Relaxed structures: Fm-3m TaN(100) on R-3m Sb2Te3(0001)

5 cells of TaN(100) on 3 of Sb2Te3(0001), with [001] along [1-210]; the film is strained by +1.4% and −2.4% in the plane and +0.5% along its normal. The learned potential PET-MAD placed the film on the substrate, for up to three pairs of terminations. DFT then relaxed up to 6 Å on each side of the interface, with the rest of the substrate held and the rest of the film rigid, and the same atoms of each slab alone.

The interface (30 N, 18 Sb, 30 Ta and 27 Te atoms), relaxed in r2SCAN+rVV10:
105
Lattice="4.2821 0 0 -2.141 11.1251 0 0 0 56" pbc="T T F"
Te 0.005 0 6.833
Te 2.146 3.709 6.833
Te 0.005 7.417 6.833
Sb 2.145 1.239 8.524
Sb 0.004 4.948 8.524
Sb 2.145 8.656 8.524
Te 0.002 2.474 10.497
Te 2.143 6.183 10.497
Te 0.002 9.891 10.497
Sb 0 0 12.464
Sb 2.141 3.708 12.464
Sb 0 7.417 12.464
Te 2.141 1.236 14.165
Te 0 4.944 14.165
Te 2.141 8.653 14.165
Te 0 2.472 17.194
Te 2.141 6.181 17.194
Te 0 9.889 17.194
Sb 0 0 18.895
Sb 2.141 3.708 18.895
Sb 0 7.417 18.895
Te 2.141 1.236 20.869
Te 0 4.944 20.869
Te 2.141 8.653 20.869
Sb 0 2.472 22.843
Sb 2.141 6.181 22.843
Sb 0 9.889 22.843
Te 0 0 24.544
Te 2.141 3.708 24.544
Te 0 7.417 24.544
Te 2.141 1.236 27.573
Te 0 4.944 27.573
Te 2.141 8.653 27.573
Sb 0 2.472 29.274
Sb 2.141 6.181 29.274
Sb 0 9.889 29.274
Te 2.186 3.721 31.277
Te 0.037 7.428 31.324
Te 2.073 11.122 31.291
Sb 2.145 1.208 33.175
Sb -0.065 4.928 33.179
Sb 2.323 8.653 33.27
Te -0.163 2.478 34.909
Te 2.383 6.262 34.978
Te -0.077 10.042 35.102
N 3.326 4.375 37.539
N 1.251 2.094 37.742
N 3.376 0.054 37.762
Ta 3.381 2.291 37.847
N 1.105 6.659 37.77
N -1.027 8.669 37.763
Ta -1.024 6.456 37.86
Ta 1.13 8.935 37.926
Ta -0.92 10.91 37.895
Ta 1.183 4.38 37.961
Ta 1.199 2.232 39.904
Ta 3.319 4.341 39.869
Ta 1.161 6.434 39.919
Ta -0.981 8.944 39.934
Ta 1.199 10.892 39.932
N 1.197 0.065 40.111
N 3.337 2.072 40.057
N -0.977 6.655 40.073
N 1.16 8.647 40.086
N 1.177 4.332 40.192
N 1.182 2.243 42.113
N 3.32 4.415 42.083
N 1.176 6.646 42.106
N -0.962 8.91 42.137
N 1.186 11.084 42.138
Ta 1.186 0.058 42.391
Ta 3.323 2.215 42.412
Ta 1.178 4.474 42.432
Ta -0.965 6.681 42.408
Ta 1.179 8.863 42.381
Ta 1.179 1.865 44.37
Ta 3.321 4.09 44.37
Ta 1.179 6.315 44.37
Ta -0.962 8.54 44.37
Ta 1.179 10.765 44.37
N 3.32 1.849 44.585
N 1.179 4.074 44.585
N -0.962 6.299 44.585
N 1.179 8.524 44.585
N -0.962 10.749 44.585
N 1.191 1.94 46.589
N 3.332 4.165 46.589
N 1.191 6.39 46.589
N -0.95 8.615 46.589
N 1.191 10.84 46.589
Ta 3.333 1.938 46.846
Ta 1.192 4.163 46.846
Ta -0.949 6.388 46.846
Ta 1.192 8.613 46.846
Ta -0.949 10.838 46.846
Ta 1.185 1.841 48.77
Ta 3.326 4.066 48.77
Ta 1.185 6.291 48.77
Ta -0.956 8.516 48.77
Ta 1.185 10.741 48.77
N 3.327 1.843 49.136
N 1.186 4.068 49.136
N -0.955 6.293 49.136
N 1.186 8.518 49.136
N -0.955 10.743 49.136

The strained slab of Fm-3m TaN(100) alone (30 N and 30 Ta atoms), relaxed in r2SCAN+rVV10:
60
Lattice="4.2821 0 0 -2.141 11.1251 0 0 0 25.6" pbc="T T F"
N 1.362 1.914 6.819
N -0.777 4.098 6.894
N 1.362 10.875 6.945
N 1.363 6.405 7.2
N -0.779 8.564 7.186
Ta 3.503 1.929 7.358
Ta 1.364 3.977 7.383
Ta -0.779 6.169 7.424
Ta 1.361 8.783 7.434
Ta -0.78 10.985 7.405
Ta 1.364 1.923 9.281
Ta -0.781 4.221 9.321
Ta 1.365 10.7 9.33
Ta 1.365 6.213 9.395
Ta -0.777 8.665 9.397
N 3.505 1.912 9.486
N 1.364 8.455 9.549
N 1.361 4.061 9.579
N -0.777 6.48 9.56
N -0.777 10.875 9.568
N 1.364 1.954 11.478
N -0.779 4.189 11.504
N 1.362 10.839 11.529
N 1.364 6.402 11.566
N -0.777 8.665 11.576
Ta 3.506 1.99 11.863
Ta 1.363 4.191 11.864
Ta -0.778 6.45 11.853
Ta 1.366 8.656 11.873
Ta -0.778 10.929 11.869
Ta 1.358 1.605 13.821
Ta 3.499 3.83 13.821
Ta 1.358 6.056 13.821
Ta -0.783 8.28 13.821
Ta 1.358 10.505 13.821
N 3.499 1.589 14.036
N 1.358 3.814 14.036
N -0.783 6.04 14.036
N 1.358 8.264 14.036
N -0.783 10.489 14.036
N 1.369 1.681 16.04
N 3.51 3.906 16.04
N 1.369 6.131 16.04
N -0.772 8.356 16.04
N 1.369 10.581 16.04
Ta 3.511 1.679 16.297
Ta 1.37 3.904 16.297
Ta -0.771 6.129 16.297
Ta 1.37 8.354 16.297
Ta -0.771 10.579 16.297
Ta 1.363 1.581 18.221
Ta 3.504 3.807 18.221
Ta 1.363 6.032 18.221
Ta -0.778 8.257 18.221
Ta 1.363 10.482 18.221
N 3.505 1.584 18.587
N 1.364 3.809 18.587
N -0.777 6.034 18.587
N 1.364 8.259 18.587
N -0.777 10.484 18.587
